Relaxed structures from a DFT study of the asymmetric 48.6° grain boundary (2 -5 0)/(-14 -1 8) (Σ87) in CsCl-type NiAl

They can include metastable forms and reference structures, such as a clean host or a free molecule. Learned potentials proposed many of the starting structures, and made any amorphous part.

A form of the boundary (183 Al and 183 Ni atoms), relaxed in r2SCAN:
366
Lattice="8.5913 0 -0.0005 0 15.4218 0.005 3.6121 -6.3442 33.1361" pbc="T T T"
Al 1.427 0.012 0.002
Al 4.296 0 0
Ni 2.859 4.502 0.243
Ni 5.715 4.507 0.234
Ni 8.59 4.499 0.265
Al 1.431 9.054 0.537
Al 4.306 9.051 0.54
Al 7.164 9.056 0.543
Ni 2.859 13.561 0.812
Ni 5.736 13.564 0.793
Ni 8.597 13.561 0.805
Al 4.287 2.648 1.055
Al 7.143 2.648 1.052
Al 1.431 2.653 1.063
Ni 2.853 7.172 1.293
Ni 5.737 7.17 1.315
Ni 8.592 7.175 1.318
Al 1.44 11.71 1.623
Al 4.296 11.718 1.626
Al 7.176 11.718 1.626
Ni 2.859 0.768 1.859
Ni 5.717 0.768 1.864
Ni 8.577 0.771 1.863
Al 1.432 5.318 2.123
Al 4.278 5.32 2.109
Al 7.157 5.324 2.115
Ni 2.879 9.858 2.385
Ni 5.745 9.878 2.432
Ni 8.595 9.859 2.394
Al 1.411 14.348 2.679
Al 4.291 14.333 2.657
Al 7.164 14.331 2.675
Ni 5.693 3.459 2.914
Ni 8.562 3.471 2.888
Ni 2.883 3.465 2.953
Al 4.33 7.983 3.123
Al 1.427 7.983 3.155
Al 7.165 7.984 3.165
Ni 2.835 12.522 3.544
Ni 5.724 12.499 3.484
Ni 8.661 12.474 3.545
Al 1.432 1.617 3.666
Al 4.289 1.566 3.704
Al 7.1 1.574 3.684
Ni 5.703 6.142 3.944
Ni 2.851 6.173 4.001
Ni 8.62 6.161 4.031
Al 1.482 10.585 4.292
Al 4.311 10.665 4.294
Al 7.165 10.654 4.304
Ni 2.852 -0.286 4.472
Ni 5.692 -0.35 4.536
Ni 8.555 -0.255 4.536
Al 7.087 4.312 4.732
Al 1.464 4.312 4.751
Al 4.276 4.322 4.818
Ni 2.954 8.738 4.86
Ni 5.756 8.789 5.038
Ni 8.559 8.766 4.978
Al 7.236 13.229 5.328
Ni 8.496 2.486 5.375
Al 4.233 13.25 5.407
Ni 2.948 2.413 5.542
Ni 5.639 2.393 5.563
Al 1.453 13.321 5.556
Al 7.192 6.937 5.825
Al 4.255 6.942 5.854
Al 1.459 6.964 6.03
Ni 8.696 11.307 6.093
Al 1.33 0.737 6.201
Ni 2.872 11.364 6.195
Ni 5.705 11.445 6.27
Al 4.274 0.42 6.424
Al 7.071 0.6 6.383
Ni 8.521 5.002 6.547
Ni 5.712 5.164 6.652
Ni 1.596 9.29 6.724
Ni 2.944 5.17 6.778
Al 4.256 9.476 6.83
Al 7.158 9.53 6.981
Ni 5.833 13.941 7.037
Ni 8.472 -1.059 7.212
Al 1.366 3.265 7.184
Al 7.039 3.164 7.286
Al 4.32 3.307 7.516
Ni 5.736 7.704 7.533
Ni 2.867 1.517 7.981
Al 7.493 12.268 8
Al 2.022 -0.73 8.092
Ni 1.615 12.419 8.054
Ni 5.681 1.405 8.309
Ni 3.215 7.622 8.266
Ni 8.866 10.366 8.344
Al 4.326 12.308 8.294
Al 7.378 5.921 8.409
Al 9.333 7.996 8.525
Ni 4.22 -0.673 8.7
Al 2.614 10.161 8.7
Ni 1.339 5.644 8.764
Al 8.643 1.125 9.036
Ni 8.393 3.638 8.997
Al 6.629 -0.821 9.09
Ni 5.045 9.787 9.137
Al 3.789 5.393 9.278
Al 2.016 3.15 9.599
Ni 8.91 -1.324 9.738
Al 5.55 7.437 9.803
Al 7.396 9.56 9.909
Ni 4.316 2.998 10.016
Ni 2.348 0.692 10.104
Al 9.339 11.721 10.198
Al 2.733 -1.706 10.339
Ni 6.128 5.053 10.283
Al 6.677 2.66 10.45
Ni 8.03 7.173 10.425
Al 4.737 0.649 10.518
Ni 1.199 9.331 10.591
Ni 3.327 11.411 10.6
Al 1.879 6.939 10.817
Ni 5.111 -1.814 10.879
Al 8.565 4.87 10.896
Ni 7.14 0.292 11.112
Al 3.67 9.032 11.055
Al 5.626 11.198 11.205
Ni 9.019 2.372 11.255
Ni 2.398 4.61 11.401
Al 7.474 -2.138 11.501
Ni 4.205 6.627 11.613
Al 9.445 -0.011 11.761
Ni 6.044 8.808 11.76
Al 2.844 2.171 11.948
Ni 7.971 10.895 12.046
Al 4.715 4.265 12.064
Ni 9.847 13.024 12.17
Al 6.588 6.405 12.261
Ni 3.257 -0.265 12.358
Al 8.444 8.519 12.436
Ni 5.253 1.908 12.489
Al 1.806 10.65 12.566
Ni 7.096 3.995 12.67
Al 3.691 12.744 12.726
Al 5.642 -0.517 12.923
Ni 9.004 6.157 12.854
Ni 2.269 8.254 12.919
Al 7.586 1.622 13.116
Ni 4.188 10.367 13.139
Al 9.495 3.755 13.274
Ni 6.068 12.494 13.311
Al 2.776 5.885 13.468
Ni 8.005 -0.787 13.581
Al 4.647 7.996 13.634
Ni 9.96 1.37 13.75
Al 6.538 10.115 13.841
Ni 3.27 3.5 13.942
Al 8.456 12.253 14.033
Ni 5.148 5.609 14.114
Al 1.803 -1.048 14.197
Ni 7.025 7.736 14.299
Al 3.747 1.092 14.363
Al 5.648 3.217 14.541
Ni 8.938 9.873 14.458
Ni 2.262 11.978 14.602
Ni 4.188 -1.314 14.742
Al 7.544 5.348 14.703
Ni 6.126 0.822 14.948
Al 9.44 7.483 14.874
Al 2.748 9.588 15.024
Ni 8.035 2.966 15.122
Al 4.658 11.713 15.211
Ni 9.92 5.09 15.307
Al 6.569 -1.581 15.404
Ni 3.231 7.207 15.503
Al 8.505 0.564 15.597
Ni 5.125 9.323 15.694
Al 1.821 2.69 15.782
Ni 7.038 11.462 15.889
Al 3.71 4.814 15.968
Ni 8.953 -1.824 16.06
Al 5.605 6.938 16.148
Ni 2.29 0.288 16.237
Al 7.518 9.073 16.327
Ni 4.203 2.414 16.399
Al 9.436 11.197 16.496
Al 2.765 -2.109 16.643
Ni 6.101 4.544 16.569
Ni 7.999 6.674 16.739
Al 4.684 0.015 16.812
Ni 9.911 8.8 16.901
Al 6.596 2.151 16.991
Ni 3.249 10.913 17.079
Ni 5.164 -2.373 17.25
Al 8.492 4.275 17.17
Ni 7.077 -0.235 17.444
Al 10.381 6.398 17.356
Al 3.696 8.525 17.542
Ni 8.971 1.882 17.635
Al 5.632 10.669 17.734
Ni 2.281 3.999 17.832
Al 7.544 -2.625 17.928
Ni 4.166 6.123 18.016
Al 9.453 -0.499 18.115
Ni 6.075 8.267 18.191
Al 2.761 1.605 18.264
Al 4.658 3.74 18.435
Ni 8.013 10.402 18.397
Ni 9.939 -2.89 18.536
Al 6.553 5.871 18.597
Ni 3.264 -0.785 18.681
Ni 5.177 1.352 18.84
Al 8.454 7.996 18.775
Al 10.399 10.137 18.942
Ni 7.054 3.479 19.024
Al 3.745 -3.164 19.105
Ni 8.931 5.588 19.196
Al 5.663 -1.026 19.298
Ni 2.241 7.718 19.388
Al 7.555 1.092 19.505
Ni 4.196 9.875 19.557
Al 9.425 3.204 19.67
Ni 6.133 -3.406 19.827
Al 2.706 5.333 19.865
Ni 8.013 -1.279 19.999
Al 4.616 7.466 20.022
Ni 9.932 0.835 20.219
Al 6.559 9.605 20.216
Ni 3.197 2.932 20.285
Al 8.51 -3.656 20.413
Ni 5.105 5.093 20.468
Al 10.395 -1.561 20.572
Ni 6.949 7.181 20.649
Al 3.757 0.57 20.703
Ni 8.945 9.353 20.78
Al 5.614 2.683 20.878
Ni 2.355 -3.936 20.968
Ni 4.231 -1.806 21.092
Al 7.486 4.823 21.074
Al 9.357 6.917 21.191
Ni 6.158 0.281 21.378
Al 2.757 9.1 21.377
Ni 7.997 2.461 21.525
Al 4.727 11.226 21.638
Ni 9.803 4.478 21.737
Al 6.575 -2.109 21.934
Ni 3.183 6.716 21.884
Ni 5.062 8.796 22.026
Al 8.531 0.056 22.083
Al 3.637 4.218 22.242
Al 10.322 2.149 22.321
Ni 7.091 10.903 22.259
Ni 8.874 -2.323 22.539
Ni 11.002 -0.243 22.547
Al 7.465 8.439 22.621
Ni 4.172 1.916 22.714
Al 5.524 6.429 22.689
Al 9.469 10.794 22.8
Al 2.862 -2.633 22.94
Ni 6.074 4.035 22.855
Ni 9.854 8.397 23.034
Ni 7.886 6.09 23.122
Al 4.806 -0.472 23.229
Al 6.652 1.652 23.335
Ni 3.292 10.413 23.4
Al 10.185 5.938 23.54
Al 8.412 3.696 23.861
Ni 7.157 -0.699 24.001
Al 5.573 9.909 24.049
Ni 3.808 5.451 24.142
Al 3.558 7.963 24.102
Al 9.588 -1.072 24.438
Ni 10.862 3.445 24.374
Ni 7.982 9.761 24.438
Al 2.868 1.093 24.614
Al 4.823 3.167 24.73
Al 7.875 -3.219 24.845
Ni 3.336 -1.277 24.794
Ni 6.52 7.684 24.829
Ni 8.987 1.466 24.873
Al 10.18 9.819 25.047
Ni 10.587 -3.33 25.085
Al 4.709 -3.18 25.139
Ni 9.335 7.572 25.158
Ni 6.465 1.385 25.605
Al 7.881 5.781 25.623
Al 5.162 5.924 25.853
Ni 3.729 10.148 25.926
Al 10.835 5.823 25.954
Ni 6.369 -4.853 26.101
Al 5.044 -0.442 26.158
Al 7.946 -0.388 26.309
Ni 10.606 -0.201 26.414
Ni 9.258 3.919 26.36
Ni 6.489 3.925 26.487
Ni 3.68 4.086 26.591
Al 7.927 8.668 26.715
Al 5.13 8.489 26.755
Ni 6.496 -2.356 26.868
Ni 9.329 -2.276 26.943
Al 10.871 8.351 26.938
Ni 3.505 -2.218 27.046
Al 10.743 2.124 27.109
Al 7.946 2.146 27.284
Al 5.009 2.152 27.314
Al 10.749 -4.232 27.583
Ni 6.562 6.695 27.575
Ni 9.253 6.675 27.596
Al 7.968 -4.161 27.731
Al 4.966 -4.141 27.81
Ni 3.705 6.602 27.763
Ni 6.446 0.3 28.1
Ni 3.643 0.322 28.16
Ni 9.248 0.35 28.279
Al 7.926 4.766 28.321
Al 5.114 4.777 28.406
Al 10.738 4.776 28.387
Ni 3.647 9.344 28.602
Ni 6.509 9.438 28.602
Ni 9.349 9.374 28.666
Al 5.037 -1.565 28.834
Al 7.89 -1.576 28.844
Al 10.719 -1.497 28.847
Ni 3.582 2.928 29.108
Ni 9.35 2.915 29.138
Ni 6.499 2.947 29.194
Al 7.913 7.523 29.435
Al 5.102 7.514 29.454
Al 10.77 7.471 29.473
Ni 3.541 -3.386 29.593
Ni 9.367 -3.433 29.594
Ni 6.478 -3.411 29.655
Al 5.037 1.104 29.974
Al 7.871 1.105 30.016
Al 10.775 1.106 29.984
Ni 6.509 5.63 30.225
Ni 9.319 5.623 30.186
Ni 3.639 5.617 30.25
Al 10.791 -5.26 30.46
Al 5.037 -5.243 30.464
Al 7.91 -5.245 30.481
Ni 3.606 -0.771 30.744
Ni 6.457 -0.789 30.706
Ni 9.323 -0.769 30.754
Al 5.044 3.764 31.023
Al 7.924 3.768 31.029
Al 10.769 3.77 31.016
Ni 3.625 8.317 31.276
Ni 6.485 8.32 31.274
Ni 9.342 8.32 31.28
Al 5.026 -2.63 31.513
Al 7.906 -2.63 31.513
Al 10.761 -2.621 31.516
Ni 3.61 1.913 31.82
Ni 6.465 1.919 31.824
Ni 9.349 1.917 31.845
Al 5.058 6.44 32.086
Al 7.915 6.441 32.083
Al 10.771 6.435 32.075
Ni 3.605 -4.472 32.333
Ni 6.465 -4.475 32.346
Ni 9.343 -4.472 32.326
Al 5.038 0.033 32.595
Al 7.896 0.037 32.598
Al 10.77 0.034 32.602
Ni 3.611 4.589 32.873
Ni 6.486 4.581 32.904
Ni 9.342 4.586 32.895
Al 10.774 9.077 33.136

A form of the boundary (183 Al and 183 Ni atoms), relaxed in r2SCAN:
366
Lattice="8.5913 0 -0.0086 0 15.4218 -0.0047 3.6447 -6.3226 33.1357" pbc="T T T"
Al 4.296 0 0
Al 7.162 -0.001 0.005
Al 1.396 15.412 -0.003
Ni 2.859 4.503 0.244
Ni 5.715 4.507 0.234
Ni 8.59 4.5 0.265
Al 1.431 9.054 0.536
Al 4.306 9.051 0.54
Al 7.164 9.056 0.543
Ni 2.859 13.561 0.812
Ni 5.736 13.563 0.793
Ni 8.597 13.561 0.805
Al 4.287 2.648 1.055
Al 7.143 2.648 1.052
Al 1.431 2.654 1.063
Ni 2.853 7.172 1.293
Ni 5.737 7.17 1.315
Ni 8.592 7.175 1.318
Al 1.44 11.71 1.622
Al 4.296 11.718 1.625
Al 7.176 11.718 1.625
Ni 2.859 0.768 1.858
Ni 5.717 0.769 1.864
Ni 8.577 0.771 1.862
Al 1.432 5.318 2.123
Al 4.278 5.32 2.109
Al 7.157 5.325 2.116
Ni 2.879 9.858 2.384
Ni 5.745 9.878 2.432
Ni 8.595 9.859 2.394
Al 1.411 14.348 2.678
Al 4.291 14.334 2.657
Al 7.164 14.331 2.674
Ni 5.693 3.459 2.914
Ni 8.562 3.472 2.888
Ni 2.883 3.465 2.953
Al 4.33 7.983 3.123
Al 1.427 7.983 3.155
Al 7.165 7.984 3.165
Ni 2.835 12.522 3.544
Ni 5.724 12.499 3.483
Ni 8.661 12.474 3.545
Al 1.431 1.617 3.666
Al 4.289 1.566 3.703
Al 7.1 1.575 3.684
Ni 5.703 6.142 3.945
Ni 2.851 6.174 4.001
Ni 8.619 6.161 4.031
Al 1.483 10.586 4.292
Al 4.311 10.665 4.294
Al 7.164 10.654 4.304
Ni 2.852 -0.286 4.471
Ni 5.692 -0.349 4.536
Ni 8.555 -0.255 4.535
Al 7.087 4.312 4.733
Al 1.463 4.313 4.751
Al 4.276 4.322 4.818
Ni 2.954 8.738 4.859
Ni 5.755 8.789 5.038
Ni 8.559 8.766 4.979
Al 7.236 13.23 5.328
Ni 8.496 2.486 5.375
Al 4.233 13.25 5.407
Ni 2.948 2.413 5.542
Ni 5.639 2.393 5.563
Al 1.453 13.321 5.555
Al 7.192 6.937 5.825
Al 4.255 6.942 5.855
Al 1.458 6.964 6.029
Ni 8.696 11.306 6.092
Al 1.33 0.737 6.2
Ni 2.872 11.364 6.195
Ni 5.705 11.445 6.27
Al 4.274 0.42 6.423
Al 7.071 0.6 6.383
Ni 8.522 5.002 6.547
Ni 5.712 5.164 6.653
Ni 1.597 9.289 6.725
Ni 2.943 5.17 6.778
Al 4.255 9.476 6.829
Al 7.157 9.531 6.981
Ni 5.833 13.941 7.037
Ni 8.472 -1.059 7.213
Al 1.366 3.265 7.184
Al 7.04 3.164 7.286
Al 4.32 3.308 7.515
Ni 5.736 7.704 7.533
Ni 2.867 1.517 7.98
Al 7.493 12.268 7.999
Al 2.022 -0.73 8.091
Ni 1.612 12.42 8.052
Ni 5.68 1.405 8.308
Ni 3.217 7.626 8.272
Ni 8.866 10.365 8.344
Al 4.325 12.309 8.293
Al 7.379 5.921 8.409
Al 9.333 7.996 8.525
Ni 4.22 -0.673 8.7
Al 2.614 10.163 8.7
Ni 1.34 5.645 8.764
Al 8.644 1.125 9.035
Ni 8.394 3.638 8.996
Al 6.629 -0.82 9.089
Ni 5.046 9.788 9.136
Al 3.79 5.393 9.277
Al 2.017 3.151 9.598
Ni 8.911 -1.324 9.738
Al 5.551 7.437 9.804
Al 7.396 9.56 9.909
Ni 4.316 2.998 10.016
Ni 2.349 0.692 10.103
Al 9.34 11.721 10.198
Al 2.733 -1.706 10.338
Ni 6.129 5.053 10.283
Al 6.678 2.659 10.449
Ni 8.031 7.172 10.425
Al 4.738 0.649 10.518
Ni 1.2 9.331 10.59
Ni 3.329 11.411 10.6
Al 1.88 6.939 10.817
Ni 5.112 -1.814 10.879
Al 8.566 4.87 10.896
Ni 7.141 0.292 11.111
Al 3.671 9.032 11.054
Al 5.627 11.198 11.205
Ni 9.02 2.372 11.254
Ni 2.399 4.61 11.401
Al 7.475 -2.138 11.5
Ni 4.205 6.627 11.613
Al 9.446 -0.011 11.761
Ni 6.045 8.808 11.76
Al 2.845 2.171 11.947
Ni 7.972 10.895 12.046
Al 4.716 4.265 12.064
Ni 9.847 13.024 12.17
Al 6.588 6.406 12.261
Ni 3.258 -0.265 12.358
Al 8.445 8.519 12.435
Ni 5.254 1.908 12.489
Al 1.807 10.65 12.565
Ni 7.097 3.995 12.67
Al 3.692 12.744 12.726
Al 5.643 -0.517 12.922
Ni 9.005 6.157 12.853
Ni 2.27 8.254 12.919
Al 7.587 1.622 13.116
Ni 4.189 10.367 13.139
Al 9.496 3.755 13.273
Ni 6.069 12.495 13.311
Al 2.777 5.885 13.467
Ni 8.006 -0.786 13.581
Al 4.648 7.996 13.633
Ni 9.961 1.371 13.75
Al 6.539 10.115 13.84
Ni 3.271 3.5 13.942
Al 8.457 12.253 14.033
Ni 5.148 5.61 14.113
Al 1.803 -1.048 14.196
Ni 7.026 7.737 14.298
Al 3.748 1.092 14.363
Al 5.649 3.218 14.541
Ni 8.938 9.873 14.458
Ni 2.263 11.978 14.602
Ni 4.189 -1.314 14.742
Al 7.544 5.348 14.703
Ni 6.127 0.822 14.947
Al 9.441 7.483 14.874
Al 2.749 9.588 15.023
Ni 8.036 2.966 15.122
Al 4.658 11.713 15.21
Ni 9.921 5.09 15.306
Al 6.57 -1.58 15.404
Ni 3.232 7.207 15.503
Al 8.506 0.564 15.596
Ni 5.125 9.323 15.693
Al 1.821 2.691 15.782
Ni 7.038 11.462 15.888
Al 3.71 4.814 15.968
Ni 8.954 -1.824 16.059
Al 5.606 6.938 16.147
Ni 2.291 0.288 16.237
Al 7.518 9.073 16.326
Ni 4.203 2.414 16.399
Al 9.437 11.198 16.495
Al 2.766 -2.109 16.642
Ni 6.101 4.545 16.569
Ni 7.999 6.675 16.739
Al 4.685 0.016 16.811
Ni 9.912 8.801 16.901
Al 6.597 2.151 16.99
Ni 3.249 10.913 17.078
Ni 5.165 -2.373 17.249
Al 8.493 4.275 17.17
Ni 7.078 -0.234 17.444
Al 10.381 6.398 17.356
Al 3.697 8.525 17.541
Ni 8.971 1.882 17.635
Al 5.633 10.669 17.734
Ni 2.282 3.999 17.831
Al 7.544 -2.624 17.927
Ni 4.167 6.123 18.016
Al 9.454 -0.499 18.114
Ni 6.076 8.267 18.19
Al 2.762 1.606 18.264
Al 4.658 3.741 18.435
Ni 8.014 10.403 18.396
Ni 9.94 -2.889 18.535
Al 6.554 5.871 18.597
Ni 3.264 -0.784 18.68
Ni 5.177 1.353 18.839
Al 8.455 7.997 18.775
Al 10.399 10.137 18.941
Ni 7.055 3.479 19.024
Al 3.746 -3.164 19.105
Ni 8.932 5.589 19.196
Al 5.664 -1.026 19.297
Ni 2.242 7.718 19.388
Al 7.555 1.093 19.504
Ni 4.197 9.876 19.557
Al 9.426 3.204 19.67
Ni 6.133 -3.406 19.826
Al 2.707 5.334 19.864
Ni 8.014 -1.278 19.999
Al 4.616 7.467 20.022
Ni 9.932 0.836 20.219
Al 6.56 9.606 20.215
Ni 3.198 2.932 20.285
Al 8.511 -3.655 20.412
Ni 5.106 5.094 20.468
Al 10.396 -1.561 20.572
Ni 6.949 7.181 20.649
Al 3.757 0.57 20.702
Ni 8.945 9.354 20.78
Al 5.614 2.683 20.877
Ni 2.355 -3.935 20.968
Ni 4.231 -1.806 21.091
Al 7.487 4.824 21.073
Al 9.358 6.918 21.19
Ni 6.158 0.281 21.377
Al 2.757 9.1 21.377
Ni 7.997 2.462 21.524
Al 4.728 11.227 21.637
Ni 9.804 4.479 21.737
Al 6.575 -2.109 21.932
Ni 3.183 6.717 21.884
Ni 5.062 8.797 22.026
Al 8.532 0.057 22.084
Al 3.637 4.219 22.242
Al 10.323 2.15 22.321
Ni 7.091 10.903 22.259
Ni 8.874 -2.322 22.537
Ni 11.003 -0.242 22.547
Al 7.465 8.44 22.62
Ni 4.172 1.917 22.713
Al 5.525 6.43 22.688
Al 9.47 10.795 22.799
Al 2.863 -2.632 22.94
Ni 6.074 4.036 22.855
Ni 9.854 8.397 23.034
Ni 7.886 6.091 23.121
Al 4.806 -0.471 23.228
Al 6.652 1.652 23.334
Ni 3.292 10.413 23.399
Al 10.186 5.938 23.539
Al 8.413 3.697 23.86
Ni 7.157 -0.699 24.001
Al 5.573 9.909 24.048
Ni 3.809 5.451 24.141
Al 3.559 7.964 24.102
Al 9.589 -1.074 24.438
Ni 10.863 3.444 24.374
Ni 7.983 9.762 24.437
Al 2.869 1.093 24.613
Al 4.824 3.168 24.729
Al 7.877 -3.22 24.845
Ni 3.337 -1.276 24.794
Ni 6.523 7.684 24.83
Ni 8.986 1.463 24.866
Al 10.18 9.819 25.046
Ni 10.591 -3.331 25.086
Al 4.71 -3.179 25.139
Ni 9.336 7.572 25.157
Ni 6.466 1.385 25.604
Al 7.883 5.781 25.622
Al 5.163 5.925 25.852
Ni 3.731 10.148 25.925
Al 10.836 5.824 25.954
Ni 6.37 -4.852 26.1
Al 5.046 -0.442 26.157
Al 7.947 -0.387 26.308
Ni 10.606 -0.2 26.413
Ni 9.26 3.919 26.359
Ni 6.49 3.925 26.485
Ni 3.681 4.087 26.59
Al 7.929 8.669 26.714
Al 5.132 8.489 26.754
Ni 6.498 -2.356 26.868
Ni 9.33 -2.275 26.943
Al 10.873 8.352 26.937
Ni 3.506 -2.217 27.045
Al 10.744 2.125 27.108
Al 7.948 2.147 27.282
Al 5.011 2.152 27.313
Al 10.75 -4.232 27.582
Ni 6.563 6.696 27.574
Ni 9.254 6.676 27.596
Al 7.97 -4.161 27.731
Al 4.967 -4.14 27.81
Ni 3.707 6.603 27.762
Ni 6.447 0.3 28.099
Ni 3.644 0.323 28.159
Ni 9.249 0.351 28.278
Al 7.927 4.767 28.319
Al 5.116 4.777 28.405
Al 10.739 4.776 28.387
Ni 3.648 9.344 28.602
Ni 6.51 9.438 28.601
Ni 9.351 9.375 28.666
Al 5.038 -1.565 28.834
Al 7.891 -1.576 28.844
Al 10.72 -1.496 28.846
Ni 3.583 2.928 29.107
Ni 9.351 2.915 29.136
Ni 6.5 2.947 29.193
Al 7.914 7.523 29.434
Al 5.103 7.514 29.454
Al 10.771 7.472 29.472
Ni 3.542 -3.385 29.593
Ni 9.368 -3.433 29.594
Ni 6.479 -3.41 29.654
Al 5.038 1.105 29.973
Al 7.873 1.106 30.015
Al 10.776 1.106 29.983
Ni 3.641 5.617 30.25
Ni 6.51 5.63 30.223
Ni 9.32 5.624 30.185
Al 10.792 -5.259 30.459
Al 5.039 -5.242 30.463
Al 7.911 -5.244 30.481
Ni 3.607 -0.77 30.743
Ni 6.458 -0.789 30.705
Ni 9.324 -0.769 30.753
Al 5.046 3.764 31.022
Al 7.925 3.769 31.028
Al 10.77 3.771 31.015
Ni 3.626 8.318 31.275
Ni 6.486 8.32 31.273
Ni 9.343 8.321 31.279
Al 5.027 -2.629 31.512
Al 7.907 -2.629 31.512
Al 10.763 -2.621 31.515
Ni 3.611 1.914 31.819
Ni 6.466 1.919 31.823
Ni 9.35 1.917 31.844
Al 5.06 6.441 32.085
Al 7.916 6.441 32.082
Al 10.772 6.436 32.074
Ni 3.606 -4.472 32.332
Ni 6.466 -4.474 32.345
Ni 9.344 -4.472 32.326
Al 5.039 0.033 32.594
Al 7.897 0.038 32.597
Al 10.771 0.035 32.601
Ni 6.488 4.582 32.903
Ni 9.344 4.586 32.894
Ni 12.204 4.59 32.863
